Relaxed surfaces of Ca2Rh12As7 (P-6)

Miller indices refer to the conventional cell with roughly a = 10.0 Å, c = 3.9 Å. A slab's termination, or an adsorbate's site, needn't be the most stable one. Unless it was free, the lattice is the bulk crystal's, which may come from another functional.

A (12-31) slab with O added as an adsorbate (28 As, 8 Ca, 1 O and 48 Rh atoms), relaxed in r2SCAN with the first 42 atoms held:
85
Lattice="10.6508 0 0 -1.814 12.4511 0 0 0 24.0808" pbc="T T F"
As 3.586 10.539 6.235
As -0.973 6.916 6.516
As 6.203 3.545 6.574
As 2.807 4.844 6.649
Rh 1.533 2.737 6.836
Ca 2.09 7.833 6.765
Rh 8.258 4.754 6.862
Rh 5.193 0.466 6.955
Rh 7.815 1.849 6.965
Rh -0.992 9.336 7.091
Rh 5.713 11.475 7.064
Rh 4.993 8.795 7.199
Rh 1.387 10.894 7.177
Ca 8.774 12.425 7.152
Rh 5.031 5.91 7.343
Rh 7.464 7.468 7.252
As 9.89 3.002 7.424
Rh 0.52 5.244 7.477
As 2.89 0.9 7.554
Rh 4.161 3.137 7.716
As 7.311 9.818 7.761
As 6.807 0.65 8.747
As 7.432 5.889 8.917
Rh -0.672 7.335 8.971
As 4.224 7.499 9.04
As 0.615 9.517 8.963
Rh 2.903 5.305 9.08
Rh 6.582 3.113 9.3
Ca 3.511 10.474 9.332
Rh 9.064 1.652 9.431
Rh 9.233 4.464 9.394
Rh 0.381 12.014 9.484
Rh 4.557 1.062 9.587
Ca 1.405 2.608 9.746
Rh 6.439 8.523 9.724
Rh 9.009 10.062 9.666
Rh 6.493 11.418 9.665
As 0.694 5.602 10.016
Rh 2.001 7.794 9.986
As 4.323 3.547 10.121
Rh 5.459 5.748 10.178
As 8.735 12.429 10.346
As 8.22 3.282 11.256
As 1.982 12.11 11.423
Rh 0.763 9.891 11.458
As 5.631 10.104 11.537
Rh 4.318 7.888 11.589
As 9.007 8.735 11.602
Rh 8.055 5.748 11.83
Ca 6.74 0.65 11.86
Rh -0.191 4.266 11.871
Rh 0.022 7.054 11.872
Rh 3.655 2.163 11.982
Rh 9.7 1.584 12.142
Rh 5.961 3.705 12.109
Rh 1.568 0.165 12.203
Rh 7.824 11.151 12.157
Ca 2.833 5.231 12.323
Rh 3.406 10.387 12.486
As 5.794 6.176 12.581
As 2.144 8.224 12.585
Rh 6.91 8.396 12.622
As 1.326 2.613 12.773
Rh 3.966 0.127 13.844
As 9.624 6.008 13.839
Rh -1.069 8.545 13.947
As 5.236 2.392 14.044
Rh 5.787 10.511 14.05
As 8.892 0.328 14.115
Ca 8.213 3.344 14.398
Rh 1.3 6.952 14.399
Rh 1.43 9.77 14.368
Rh 0.436 1.355 14.549
Rh 2.947 2.922 14.522
Rh 0.509 4.256 14.472
Rh 5.071 4.868 14.544
Rh 7.276 6.342 14.535
As -0.007 11.751 14.548
Rh 6.605 0.581 14.741
Rh 8.479 11 14.8
As 3.573 10.919 14.894
Ca 4.326 7.869 15.023
As 7.429 8.886 15.023
As 2.61 5.162 15.342
O 5.667 6.328 15.777

A (12-31) slab (28 As, 8 Ca and 48 Rh atoms), relaxed in r2SCAN with the first 42 atoms held:
84
Lattice="10.6508 0 0 -1.814 12.4511 0 0 0 24.0808" pbc="T T F"
As 2.729 5.218 6.275
As 7.359 8.805 6.531
As 3.549 10.909 6.682
Rh 8.421 10.946 6.717
Rh 6.598 0.553 6.83
Ca 4.263 7.887 6.779
Rh 0.438 1.28 7.006
Rh 2.951 2.864 7.026
Rh 0.585 4.265 7.071
Rh 7.392 6.392 7.13
As -0.066 11.646 7.142
Ca 8.225 3.33 7.217
Rh 4.967 4.835 7.174
Rh 1.303 6.969 7.207
Rh 1.427 9.743 7.254
As 8.882 0.302 7.451
Rh 5.762 10.496 7.529
As 5.244 2.368 7.554
Rh 3.936 0.124 7.721
As 9.688 5.988 7.73
Rh -1.167 8.552 7.733
As 1.303 2.586 8.747
Rh 6.864 8.356 8.915
As 5.728 6.154 8.973
As 2.099 8.209 9.078
Rh 3.406 10.402 9.107
Ca 2.809 5.215 9.347
Rh 1.576 0.219 9.427
Rh 9.711 1.575 9.428
Rh 7.843 11.13 9.369
Rh 5.962 3.669 9.506
Rh 3.6 2.171 9.609
Rh -0.183 4.259 9.663
Rh -0.013 7.071 9.699
Ca 6.73 0.63 9.762
Rh 7.987 5.72 9.793
Rh 4.308 7.912 10.014
Rh 0.732 9.942 10.123
As 5.629 10.107 10.053
As 2.02 12.124 10.13
As 8.837 8.496 10.176
As 8.211 3.258 10.346
As 8.732 12.411 11.228
Rh 5.472 5.777 11.42
As 4.319 3.563 11.453
As 0.718 5.584 11.576
Rh 1.983 7.815 11.628
Ca 1.393 2.58 11.869
Rh 6.386 8.553 11.858
Rh 8.935 10.051 11.934
Rh 6.494 11.418 11.89
Rh 4.487 1.074 12.003
Rh 9.056 1.632 12.144
Rh 9.318 4.389 12.129
Rh 0.339 11.993 12.109
Rh 6.559 3.157 12.291
Ca 3.494 10.473 12.326
Rh 2.907 5.325 12.536
As 7.56 5.968 12.5
Rh -0.807 7.216 12.489
As 4.2 7.522 12.598
As 0.54 9.484 12.657
As 6.801 0.67 12.803
As 7.26 9.797 13.837
Rh 4.13 3.139 13.865
As 2.863 0.887 14.037
Rh 0.501 5.234 14.111
As 9.872 2.978 14.153
Rh 4.995 5.91 14.282
Rh 7.378 7.422 14.292
Rh 4.961 8.799 14.444
Rh 1.336 10.885 14.432
Ca 8.748 12.392 14.444
Rh -1.047 9.275 14.474
Rh 5.689 11.478 14.501
Rh 5.173 0.454 14.603
Rh 7.787 1.845 14.605
Rh 8.229 4.756 14.606
Rh 1.511 2.725 14.764
Ca 2.053 7.83 14.85
As 6.187 3.574 14.96
As 2.777 4.834 14.951
As 9.613 6.887 15.027
As 3.55 10.558 15.375

A (12-31) slab with OH added as an adsorbate (28 As, 8 Ca, 1 H, 1 O and 48 Rh atoms), relaxed in r2SCAN with the first 42 atoms held:
86
Lattice="10.6508 0 0 -1.814 12.4511 0 0 0 24.0808" pbc="T T F"
As 2.729 5.218 6.275
As 7.359 8.805 6.531
As 3.549 10.909 6.682
Rh 8.421 10.946 6.717
Rh 6.598 0.553 6.83
Ca 4.263 7.887 6.779
Rh 0.438 1.28 7.006
Rh 2.951 2.864 7.026
Rh 0.585 4.265 7.071
Rh 7.392 6.392 7.13
As -0.066 11.646 7.142
Ca 8.225 3.33 7.217
Rh 4.967 4.835 7.174
Rh 1.303 6.969 7.207
Rh 1.427 9.743 7.254
As 8.882 0.302 7.451
Rh 5.762 10.496 7.529
As 5.244 2.368 7.554
Rh 3.936 0.124 7.721
As 9.688 5.988 7.73
Rh -1.167 8.552 7.733
As 1.303 2.586 8.747
Rh 6.864 8.356 8.915
As 5.728 6.154 8.973
As 2.099 8.209 9.078
Rh 3.406 10.402 9.107
Ca 2.809 5.215 9.347
Rh 1.576 0.219 9.427
Rh 9.711 1.575 9.428
Rh 7.843 11.13 9.369
Rh 5.962 3.669 9.506
Rh 3.6 2.171 9.609
Rh -0.183 4.259 9.663
Rh -0.013 7.071 9.699
Ca 6.73 0.63 9.762
Rh 7.987 5.72 9.793
Rh 4.308 7.912 10.014
Rh 0.732 9.942 10.123
As 5.629 10.107 10.053
As 2.02 12.124 10.13
As 8.837 8.496 10.176
As 8.211 3.258 10.346
As 8.738 12.408 11.242
Rh 5.447 5.769 11.389
As 4.317 3.551 11.455
As 0.718 5.594 11.587
Rh 2.001 7.796 11.613
Rh 6.399 8.544 11.83
Ca 1.396 2.58 11.87
Rh 8.945 10.031 11.947
Rh 6.509 11.427 11.879
Rh 4.503 1.075 11.999
Rh 9.064 1.646 12.135
Rh 9.315 4.424 12.127
Rh 0.349 11.993 12.107
Rh 6.566 3.196 12.306
Ca 3.521 10.474 12.329
Rh 2.916 5.317 12.539
As 7.471 5.848 12.567
Rh -0.695 7.328 12.629
As 4.217 7.516 12.591
As 0.578 9.505 12.632
As 6.818 0.682 12.8
As 7.259 9.791 13.78
Rh 4.152 3.135 13.871
As 2.886 0.881 14.026
As 9.893 2.978 14.144
Rh 0.521 5.224 14.118
Rh 7.478 7.436 14.243
Rh 5.048 5.899 14.253
Rh 5.011 8.777 14.433
Rh 1.421 10.851 14.418
Rh 5.704 11.474 14.483
Rh 5.19 0.452 14.6
Rh 7.805 1.844 14.605
Rh 8.25 4.74 14.645
Rh -0.917 9.283 14.568
Ca 8.762 12.371 14.67
Rh 1.534 2.717 14.752
Ca 2.082 7.818 14.839
As 6.2 3.549 14.994
As 2.802 4.831 14.957
As -0.988 6.871 15.069
As 3.614 10.539 15.377
O -1.144 10.81 15.999
H -0.499 10.714 16.702

A (12-31) slab with OH added as an adsorbate (28 As, 8 Ca, 1 H, 1 O and 48 Rh atoms), relaxed in r2SCAN with the first 42 atoms held:
86
Lattice="10.6508 0 0 -1.814 12.4511 0 0 0 24.0808" pbc="T T F"
As 3.586 10.539 6.235
As -0.973 6.916 6.516
As 6.203 3.545 6.574
As 2.807 4.844 6.649
Rh 1.533 2.737 6.836
Ca 2.09 7.833 6.765
Rh 8.258 4.754 6.862
Rh 5.193 0.466 6.955
Rh 7.815 1.849 6.965
Rh -0.992 9.336 7.091
Rh 5.713 11.475 7.064
Rh 4.993 8.795 7.199
Rh 1.387 10.894 7.177
Ca 8.774 12.425 7.152
Rh 5.031 5.91 7.343
Rh 7.464 7.468 7.252
As 9.89 3.002 7.424
Rh 0.52 5.244 7.477
As 2.89 0.9 7.554
Rh 4.161 3.137 7.716
As 7.311 9.818 7.761
As 6.807 0.65 8.747
As 7.432 5.889 8.917
Rh -0.672 7.335 8.971
As 4.224 7.499 9.04
As 0.615 9.517 8.963
Rh 2.903 5.305 9.08
Rh 6.582 3.113 9.3
Ca 3.511 10.474 9.332
Rh 9.064 1.652 9.431
Rh 9.233 4.464 9.394
Rh 0.381 12.014 9.484
Rh 4.557 1.062 9.587
Ca 1.405 2.608 9.746
Rh 6.439 8.523 9.724
Rh 9.009 10.062 9.666
Rh 6.493 11.418 9.665
As 0.694 5.602 10.016
Rh 2.001 7.794 9.986
As 4.323 3.547 10.121
Rh 5.459 5.748 10.178
As 8.735 12.429 10.346
As 8.227 3.279 11.274
As 1.978 12.113 11.421
Rh 0.745 9.892 11.452
As 5.62 10.105 11.529
Rh 4.318 7.914 11.557
As 8.998 8.732 11.596
Rh 8.052 5.748 11.799
Rh 0.02 7.058 11.84
Ca 6.74 0.657 11.866
Rh -0.194 4.257 11.866
Rh 3.659 2.164 11.992
Rh 9.694 1.567 12.146
Rh 5.996 3.7 12.104
Rh 1.561 0.152 12.2
Rh 7.818 11.132 12.16
Ca 2.826 5.229 12.302
Rh 3.393 10.385 12.482
As 5.781 6.193 12.616
As 2.129 8.222 12.556
Rh 6.908 8.374 12.639
As 1.327 2.607 12.788
Rh 3.949 0.114 13.847
As 9.674 5.986 13.788
Rh -1.108 8.498 13.943
As 5.243 2.38 14.032
Rh 5.768 10.509 14.039
As 8.885 0.315 14.132
Rh 4.936 4.878 14.416
Rh 1.305 6.971 14.397
Rh 1.42 9.751 14.364
Rh 0.45 1.301 14.546
Rh 0.593 4.278 14.454
Rh 7.308 6.41 14.538
As -0.035 11.693 14.52
Rh 2.952 2.868 14.554
Ca 8.239 3.352 14.613
Rh 6.594 0.561 14.755
Ca 4.267 7.895 14.812
Rh 8.442 10.95 14.821
As 3.56 10.911 14.898
As 7.357 8.817 15.026
As 2.71 5.215 15.323
O 7.522 4.872 15.987
H 6.924 5.016 16.722

A (12-31) slab with CO added as an adsorbate (28 As, 1 C, 8 Ca, 1 O and 48 Rh atoms), relaxed in r2SCAN with the first 42 atoms held:
86
Lattice="10.6508 0 0 -1.814 12.4511 0 0 0 24.0808" pbc="T T F"
As 3.586 10.539 6.235
As -0.973 6.916 6.516
As 6.203 3.545 6.574
As 2.807 4.844 6.649
Rh 1.533 2.737 6.836
Ca 2.09 7.833 6.765
Rh 8.258 4.754 6.862
Rh 5.193 0.466 6.955
Rh 7.815 1.849 6.965
Rh -0.992 9.336 7.091
Rh 5.713 11.475 7.064
Rh 4.993 8.795 7.199
Rh 1.387 10.894 7.177
Ca 8.774 12.425 7.152
Rh 5.031 5.91 7.343
Rh 7.464 7.468 7.252
As 9.89 3.002 7.424
Rh 0.52 5.244 7.477
As 2.89 0.9 7.554
Rh 4.161 3.137 7.716
As 7.311 9.818 7.761
As 6.807 0.65 8.747
As 7.432 5.889 8.917
Rh -0.672 7.335 8.971
As 4.224 7.499 9.04
As 0.615 9.517 8.963
Rh 2.903 5.305 9.08
Rh 6.582 3.113 9.3
Ca 3.511 10.474 9.332
Rh 9.064 1.652 9.431
Rh 9.233 4.464 9.394
Rh 0.381 12.014 9.484
Rh 4.557 1.062 9.587
Ca 1.405 2.608 9.746
Rh 6.439 8.523 9.724
Rh 9.009 10.062 9.666
Rh 6.493 11.418 9.665
As 0.694 5.602 10.016
Rh 2.001 7.794 9.986
As 4.323 3.547 10.121
Rh 5.459 5.748 10.178
As 8.735 12.429 10.346
As 8.229 3.274 11.269
As 1.978 12.107 11.42
Rh 0.742 9.889 11.46
As 5.612 10.126 11.523
Rh 4.313 7.914 11.562
As 9.014 8.752 11.616
Rh 8.061 5.706 11.829
Ca 6.742 0.664 11.852
Rh -0.177 4.262 11.912
Rh 0.012 7.054 11.857
Rh 3.675 2.149 11.988
Rh 9.705 1.575 12.138
Rh 5.998 3.692 12.094
Rh 1.558 0.157 12.206
Rh 7.815 11.169 12.183
Ca 2.847 5.236 12.287
Rh 3.39 10.384 12.483
As 5.796 6.207 12.612
As 2.125 8.212 12.576
Rh 6.891 8.422 12.578
As 1.368 2.601 12.751
As 9.691 5.963 13.838
Rh 3.925 0.095 13.854
As 5.247 2.368 14.029
Rh -1.115 8.496 13.966
Rh 5.758 10.5 14.041
As 8.876 0.306 14.114
Rh 5.003 4.853 14.401
Rh 7.405 6.446 14.44
Rh 1.315 6.888 14.391
Rh 1.406 9.742 14.363
Rh 2.974 2.901 14.541
As -0.072 11.676 14.494
Rh 0.445 1.406 14.587
Ca 8.097 3.379 14.56
Rh 0.552 4.196 14.616
Rh 6.583 0.539 14.724
Ca 4.295 7.891 14.827
As 3.545 10.895 14.902
Rh 8.41 10.968 14.885
As 7.349 8.835 15.02
As 2.787 5.231 15.335
C -0.265 2.791 15.775
O 9.493 2.949 16.569

A (12-31) slab with CO added as an adsorbate (28 As, 1 C, 8 Ca, 1 O and 48 Rh atoms), relaxed in r2SCAN with the first 42 atoms held:
86
Lattice="10.6508 0 0 -1.814 12.4511 0 0 0 24.0808" pbc="T T F"
As 2.729 5.218 6.275
As 7.359 8.805 6.531
As 3.549 10.909 6.682
Rh 8.421 10.946 6.717
Rh 6.598 0.553 6.83
Ca 4.263 7.887 6.779
Rh 0.438 1.28 7.006
Rh 2.951 2.864 7.026
Rh 0.585 4.265 7.071
Rh 7.392 6.392 7.13
As -0.066 11.646 7.142
Ca 8.225 3.33 7.217
Rh 4.967 4.835 7.174
Rh 1.303 6.969 7.207
Rh 1.427 9.743 7.254
As 8.882 0.302 7.451
Rh 5.762 10.496 7.529
As 5.244 2.368 7.554
Rh 3.936 0.124 7.721
As 9.688 5.988 7.73
Rh -1.167 8.552 7.733
As 1.303 2.586 8.747
Rh 6.864 8.356 8.915
As 5.728 6.154 8.973
As 2.099 8.209 9.078
Rh 3.406 10.402 9.107
Ca 2.809 5.215 9.347
Rh 1.576 0.219 9.427
Rh 9.711 1.575 9.428
Rh 7.843 11.13 9.369
Rh 5.962 3.669 9.506
Rh 3.6 2.171 9.609
Rh -0.183 4.259 9.663
Rh -0.013 7.071 9.699
Ca 6.73 0.63 9.762
Rh 7.987 5.72 9.793
Rh 4.308 7.912 10.014
Rh 0.732 9.942 10.123
As 5.629 10.107 10.053
As 2.02 12.124 10.13
As 8.837 8.496 10.176
As 8.211 3.258 10.346
As 8.737 12.403 11.245
As 4.321 3.561 11.447
Rh 5.478 5.776 11.418
As 0.718 5.589 11.581
Rh 1.991 7.815 11.634
Ca 1.385 2.583 11.861
Rh 6.386 8.549 11.86
Rh 8.941 10.034 11.943
Rh 6.503 11.418 11.889
Rh 4.496 1.073 11.99
Rh 9.053 1.629 12.142
Rh 9.312 4.399 12.122
Rh 0.366 11.968 12.117
Rh 6.56 3.167 12.292
Ca 3.54 10.471 12.316
Rh 2.916 5.32 12.531
As 7.556 5.974 12.51
Rh -0.795 7.256 12.533
As 4.207 7.515 12.6
As 0.56 9.499 12.624
As 6.806 0.674 12.801
As 7.268 9.808 13.819
Rh 4.136 3.134 13.859
As 2.854 0.913 14.019
As 9.863 2.974 14.134
Rh 0.513 5.245 14.1
Rh 4.994 5.909 14.292
Rh 7.435 7.456 14.292
Rh 4.968 8.801 14.441
Rh -0.949 9.251 14.542
Rh 5.705 11.48 14.497
Rh 5.138 0.384 14.563
Rh 7.75 1.871 14.604
Rh 8.237 4.753 14.6
Rh 1.278 10.886 14.582
Rh 1.505 2.738 14.743
Ca 8.692 12.437 14.68
Ca 2.053 7.833 14.87
As 6.179 3.636 14.961
As 2.784 4.837 14.953
As 9.618 6.82 15.083
As 3.602 10.564 15.422
C -0.331 10.586 15.776
O -0.761 11.37 16.585

A (12-31) slab with CO added as an adsorbate (28 As, 1 C, 8 Ca, 1 O and 48 Rh atoms), relaxed in r2SCAN with the first 42 atoms held:
86
Lattice="10.6508 0 0 -1.814 12.4511 0 0 0 24.0808" pbc="T T F"
As 3.586 10.539 6.235
As -0.973 6.916 6.516
As 6.203 3.545 6.574
As 2.807 4.844 6.649
Rh 1.533 2.737 6.836
Ca 2.09 7.833 6.765
Rh 8.258 4.754 6.862
Rh 5.193 0.466 6.955
Rh 7.815 1.849 6.965
Rh -0.992 9.336 7.091
Rh 5.713 11.475 7.064
Rh 4.993 8.795 7.199
Rh 1.387 10.894 7.177
Ca 8.774 12.425 7.152
Rh 5.031 5.91 7.343
Rh 7.464 7.468 7.252
As 9.89 3.002 7.424
Rh 0.52 5.244 7.477
As 2.89 0.9 7.554
Rh 4.161 3.137 7.716
As 7.311 9.818 7.761
As 6.807 0.65 8.747
As 7.432 5.889 8.917
Rh -0.672 7.335 8.971
As 4.224 7.499 9.04
As 0.615 9.517 8.963
Rh 2.903 5.305 9.08
Rh 6.582 3.113 9.3
Ca 3.511 10.474 9.332
Rh 9.064 1.652 9.431
Rh 9.233 4.464 9.394
Rh 0.381 12.014 9.484
Rh 4.557 1.062 9.587
Ca 1.405 2.608 9.746
Rh 6.439 8.523 9.724
Rh 9.009 10.062 9.666
Rh 6.493 11.418 9.665
As 0.694 5.602 10.016
Rh 2.001 7.794 9.986
As 4.323 3.547 10.121
Rh 5.459 5.748 10.178
As 8.735 12.429 10.346
As 8.224 3.285 11.275
As 1.986 12.115 11.42
Rh 0.759 9.897 11.452
As 5.616 10.111 11.521
Rh 4.32 7.897 11.571
As 9.051 8.834 11.685
Rh 8.049 5.748 11.797
Rh 0.008 7.072 11.848
Ca 6.75 0.656 11.858
Rh -0.2 4.271 11.88
Rh 3.663 2.16 11.985
Rh 5.982 3.712 12.11
Rh 1.567 0.15 12.199
Rh 9.703 1.582 12.151
Rh 7.823 11.148 12.158
Ca 2.8 5.229 12.296
Rh 3.399 10.383 12.482
As 5.791 6.19 12.611
As 2.135 8.214 12.563
Rh 6.916 8.399 12.589
As 1.334 2.609 12.789
Rh 3.952 0.107 13.847
As 9.686 5.955 13.807
As 5.266 2.346 14.023
Rh -1.121 8.436 14.019
Rh 5.772 10.493 14.033
As 8.902 0.317 14.122
Rh 1.339 6.937 14.396
Rh 1.421 9.739 14.359
Rh 3.001 2.93 14.521
Rh 0.594 4.254 14.475
Rh 7.336 6.42 14.525
As -0.029 11.684 14.516
Rh 0.464 1.311 14.552
Ca 8.298 3.294 14.603
Rh 5.066 4.835 14.572
Rh 6.611 0.538 14.745
Ca 4.293 7.873 14.841
Rh 8.45 10.959 14.813
As 3.56 10.894 14.899
As 7.349 8.856 15.039
As 2.713 5.19 15.373
C 6.691 5.093 15.764
O 7.088 4.313 16.587

A (12-31) slab with N added as an adsorbate (28 As, 8 Ca, 1 N and 48 Rh atoms), relaxed in r2SCAN with the first 42 atoms held:
85
Lattice="10.6508 0 0 -1.814 12.4511 0 0 0 24.0808" pbc="T T F"
As 2.729 5.218 6.275
As 7.359 8.805 6.531
As 3.549 10.909 6.682
Rh 8.421 10.946 6.717
Rh 6.598 0.553 6.83
Ca 4.263 7.887 6.779
Rh 0.438 1.28 7.006
Rh 2.951 2.864 7.026
Rh 0.585 4.265 7.071
Rh 7.392 6.392 7.13
As -0.066 11.646 7.142
Ca 8.225 3.33 7.217
Rh 4.967 4.835 7.174
Rh 1.303 6.969 7.207
Rh 1.427 9.743 7.254
As 8.882 0.302 7.451
Rh 5.762 10.496 7.529
As 5.244 2.368 7.554
Rh 3.936 0.124 7.721
As 9.688 5.988 7.73
Rh -1.167 8.552 7.733
As 1.303 2.586 8.747
Rh 6.864 8.356 8.915
As 5.728 6.154 8.973
As 2.099 8.209 9.078
Rh 3.406 10.402 9.107
Ca 2.809 5.215 9.347
Rh 1.576 0.219 9.427
Rh 9.711 1.575 9.428
Rh 7.843 11.13 9.369
Rh 5.962 3.669 9.506
Rh 3.6 2.171 9.609
Rh -0.183 4.259 9.663
Rh -0.013 7.071 9.699
Ca 6.73 0.63 9.762
Rh 7.987 5.72 9.793
Rh 4.308 7.912 10.014
Rh 0.732 9.942 10.123
As 5.629 10.107 10.053
As 2.02 12.124 10.13
As 8.837 8.496 10.176
As 8.211 3.258 10.346
As 8.731 12.409 11.223
Rh 5.482 5.782 11.438
As 4.328 3.572 11.456
As 0.707 5.591 11.577
Rh 1.959 7.819 11.625
Ca 1.392 2.584 11.852
Rh 6.394 8.546 11.907
Rh 8.931 10.049 11.932
Rh 6.483 11.412 11.887
Rh 4.479 1.085 12.009
Rh 9.059 1.626 12.134
Rh 9.312 4.39 12.121
Rh 0.338 11.99 12.105
Rh 6.56 3.128 12.303
Ca 3.46 10.495 12.31
Rh 2.911 5.33 12.536
As 7.571 5.993 12.531
Rh -0.863 7.21 12.484
As 4.174 7.533 12.547
As 0.535 9.489 12.669
As 6.795 0.66 12.798
As 7.302 9.825 13.83
Rh 4.142 3.173 13.877
As 2.865 0.894 14.024
As 9.876 2.962 14.127
Rh 0.497 5.222 14.092
Rh 4.957 5.984 14.406
Rh 1.326 10.907 14.44
Rh 7.372 7.414 14.462
Rh -1.046 9.257 14.484
Rh 5.642 11.419 14.493
Ca 8.768 12.397 14.452
Rh 5.174 0.514 14.625
Rh 7.849 1.741 14.608
Rh 8.176 4.671 14.578
Rh 4.987 8.728 14.57
Rh 1.511 2.719 14.744
Ca 2.022 7.836 14.858
As 6.201 3.385 15.001
As 2.749 4.829 14.974
As -0.982 6.862 15.042
As 3.52 10.586 15.395
N 5.785 7.272 15.518

A (12-31) slab with N added as an adsorbate (28 As, 8 Ca, 1 N and 48 Rh atoms), relaxed in r2SCAN with the first 42 atoms held:
85
Lattice="10.6508 0 0 -1.814 12.4511 0 0 0 24.0808" pbc="T T F"
As 3.586 10.539 6.235
As -0.973 6.916 6.516
As 6.203 3.545 6.574
As 2.807 4.844 6.649
Rh 1.533 2.737 6.836
Ca 2.09 7.833 6.765
Rh 8.258 4.754 6.862
Rh 5.193 0.466 6.955
Rh 7.815 1.849 6.965
Rh -0.992 9.336 7.091
Rh 5.713 11.475 7.064
Rh 4.993 8.795 7.199
Rh 1.387 10.894 7.177
Ca 8.774 12.425 7.152
Rh 5.031 5.91 7.343
Rh 7.464 7.468 7.252
As 9.89 3.002 7.424
Rh 0.52 5.244 7.477
As 2.89 0.9 7.554
Rh 4.161 3.137 7.716
As 7.311 9.818 7.761
As 6.807 0.65 8.747
As 7.432 5.889 8.917
Rh -0.672 7.335 8.971
As 4.224 7.499 9.04
As 0.615 9.517 8.963
Rh 2.903 5.305 9.08
Rh 6.582 3.113 9.3
Ca 3.511 10.474 9.332
Rh 9.064 1.652 9.431
Rh 9.233 4.464 9.394
Rh 0.381 12.014 9.484
Rh 4.557 1.062 9.587
Ca 1.405 2.608 9.746
Rh 6.439 8.523 9.724
Rh 9.009 10.062 9.666
Rh 6.493 11.418 9.665
As 0.694 5.602 10.016
Rh 2.001 7.794 9.986
As 4.323 3.547 10.121
Rh 5.459 5.748 10.178
As 8.735 12.429 10.346
As 8.224 3.27 11.247
As 1.974 12.112 11.43
Rh 0.751 9.906 11.46
As 5.63 10.117 11.524
Rh 4.338 7.915 11.566
Rh 8.044 5.714 11.795
As 9.096 8.914 11.755
Ca 6.735 0.663 11.852
Rh -0.184 4.269 11.873
Rh -0.005 7.085 11.879
Rh 3.666 2.162 11.997
Rh 9.69 1.574 12.145
Rh 5.995 3.692 12.097
Rh 1.564 0.174 12.22
Rh 7.838 11.153 12.159
Ca 2.848 5.213 12.286
As 2.147 8.211 12.522
Rh 3.399 10.387 12.481
As 5.797 6.212 12.62
Rh 6.941 8.426 12.591
As 1.336 2.616 12.788
As 9.632 5.884 13.767
Rh 3.957 0.098 13.856
As 5.255 2.374 14.035
Rh 5.781 10.528 14.021
As 8.871 0.329 14.129
Rh -1.117 8.398 14.242
Ca 8.202 3.322 14.404
Rh 4.982 4.844 14.395
Rh 7.39 6.439 14.448
Rh 1.353 9.783 14.388
Rh 0.643 4.314 14.475
Rh 1.277 7.03 14.519
Rh 0.356 1.425 14.564
Rh 2.958 2.836 14.566
As -0.022 11.949 14.671
Rh 6.594 0.559 14.761
Ca 4.294 7.888 14.821
Rh 8.481 10.999 14.779
As 3.572 10.901 14.921
As 7.276 8.874 15.066
As 2.768 5.189 15.355
N 0.391 8.498 15.387

A (12-31) slab with S added as an adsorbate (28 As, 8 Ca, 48 Rh and 1 S atoms), relaxed in r2SCAN with the first 42 atoms held:
85
Lattice="10.6508 0 0 -1.814 12.4511 0 0 0 24.0808" pbc="T T F"
As 3.586 10.539 6.235
As -0.973 6.916 6.516
As 6.203 3.545 6.574
As 2.807 4.844 6.649
Rh 1.533 2.737 6.836
Ca 2.09 7.833 6.765
Rh 8.258 4.754 6.862
Rh 5.193 0.466 6.955
Rh 7.815 1.849 6.965
Rh -0.992 9.336 7.091
Rh 5.713 11.475 7.064
Rh 4.993 8.795 7.199
Rh 1.387 10.894 7.177
Ca 8.774 12.425 7.152
Rh 5.031 5.91 7.343
Rh 7.464 7.468 7.252
As 9.89 3.002 7.424
Rh 0.52 5.244 7.477
As 2.89 0.9 7.554
Rh 4.161 3.137 7.716
As 7.311 9.818 7.761
As 6.807 0.65 8.747
As 7.432 5.889 8.917
Rh -0.672 7.335 8.971
As 4.224 7.499 9.04
As 0.615 9.517 8.963
Rh 2.903 5.305 9.08
Rh 6.582 3.113 9.3
Ca 3.511 10.474 9.332
Rh 9.064 1.652 9.431
Rh 9.233 4.464 9.394
Rh 0.381 12.014 9.484
Rh 4.557 1.062 9.587
Ca 1.405 2.608 9.746
Rh 6.439 8.523 9.724
Rh 9.009 10.062 9.666
Rh 6.493 11.418 9.665
As 0.694 5.602 10.016
Rh 2.001 7.794 9.986
As 4.323 3.547 10.121
Rh 5.459 5.748 10.178
As 8.735 12.429 10.346
As 8.234 3.276 11.258
As 1.992 12.126 11.428
Rh 0.73 9.89 11.46
As 5.62 10.138 11.53
Rh 4.32 7.921 11.553
As 8.978 8.687 11.567
Rh 8.046 5.737 11.781
Ca 6.744 0.673 11.863
Rh -0.202 4.292 11.932
Rh 0.023 7.059 11.864
Rh 3.668 2.173 12.016
Rh 9.713 1.576 12.147
Rh 6.002 3.703 12.104
Rh 1.562 0.159 12.161
Rh 7.817 11.175 12.192
Ca 2.829 5.239 12.283
As 2.143 8.23 12.547
Rh 3.393 10.401 12.479
As 5.791 6.203 12.62
Rh 6.876 8.418 12.588
As 1.355 2.628 12.757
Rh 3.897 0.092 13.883
As 9.727 5.953 13.851
Rh -1.114 8.525 13.937
As 5.216 2.367 14.042
Rh 5.75 10.516 14.042
As 8.892 0.328 14.151
As -0.131 11.507 14.312
Ca 8.218 3.326 14.43
Rh 4.966 4.826 14.39
Rh 7.44 6.398 14.422
Rh 1.329 6.926 14.363
Rh 1.45 9.711 14.383
Rh 0.5 1.32 14.558
Rh 0.61 4.207 14.641
Rh 6.587 0.565 14.734
Rh 2.904 2.801 14.691
Ca 4.324 7.923 14.81
As 3.547 10.917 14.908
Rh 8.374 10.949 14.924
As 7.346 8.809 15.01
As 2.806 5.309 15.31
S 1.136 2.639 16.263
